Relaxed surfaces of LiAlGeTe4 (I-4)

Miller indices refer to the conventional cell with roughly a = 6.3 Å, c = 11.7 Å. A slab's termination, or an adsorbate's site, needn't be the most stable one. Unless it was free, the lattice is the bulk crystal's, which may come from another functional.

A (101) slab (3 Al, 3 Ge, 3 Li and 12 Te atoms), relaxed in r2SCAN+rVV10 with the first 9 atoms held:
21
Lattice="6.1845 0 0 -3.0923 6.4639 0 0 0 29.9427" pbc="T T F"
Li 3.092 3.505 11.951
Te 4.79 1.402 12.561
Al 0 5.998 13.309
Te 1.55 4.059 14.186
Ge 0 2.026 14.666
Te -1.698 6.383 15.284
Te 4.634 2.725 16.635
Li 3.092 0.547 17.382
Te 1.698 4.907 17.992
Te -1.511 4.394 7.213
Te 4.707 0.384 8.307
Al 3.421 2.566 8.487
Ge 0.049 4.992 9.218
Te 1.307 2.764 9.905
Te -1.522 5.71 11.16
Al -0.008 3.088 18.802
Te 1.534 1.077 19.525
Ge 2.993 5.556 20.158
Te -1.627 3.548 20.801
Li -0.654 6.006 21.918
Te 2.022 6.241 22.366

A (121) slab (4 Al, 4 Ge, 4 Li and 16 Te atoms), relaxed in r2SCAN+rVV10 with the first 10 atoms held:
28
Lattice="7.1655 0 0 0.8413 11.2754 0 0 0 24.8353" pbc="T T F"
Te 6.637 8.096 10.727
Ge 7.166 1.696 11.161
Te 4.663 1.093 11.534
Al 6.252 5.737 11.833
Te 3.834 4.822 12.331
Li 5.338 9.778 12.504
Te 2.708 8.938 12.738
Te 1.299 1.709 13.414
Ge 2.669 6.585 13.848
Te 7.332 5.983 14.221
Te 5.254 10.401 7.474
Te 4.036 2.997 7.639
Li 6.355 1.492 7.806
Te 2.794 7.153 8.513
Ge 4.854 8.338 8.894
Al 3.541 1.026 9.107
Te 1.089 0.071 9.49
Li 3.028 4.636 9.609
Te 7.382 4.087 10.137
Al 1.651 10.648 14.482
Te 4.856 2.332 15.068
Li 7.286 3.419 15.171
Te 6.501 9.711 15.168
Al 3.321 3.873 16.293
Te 3.532 6.431 16.329
Ge 4.93 0.376 16.905
Te 2.995 11.149 16.86
Te 1.467 2.503 17.528
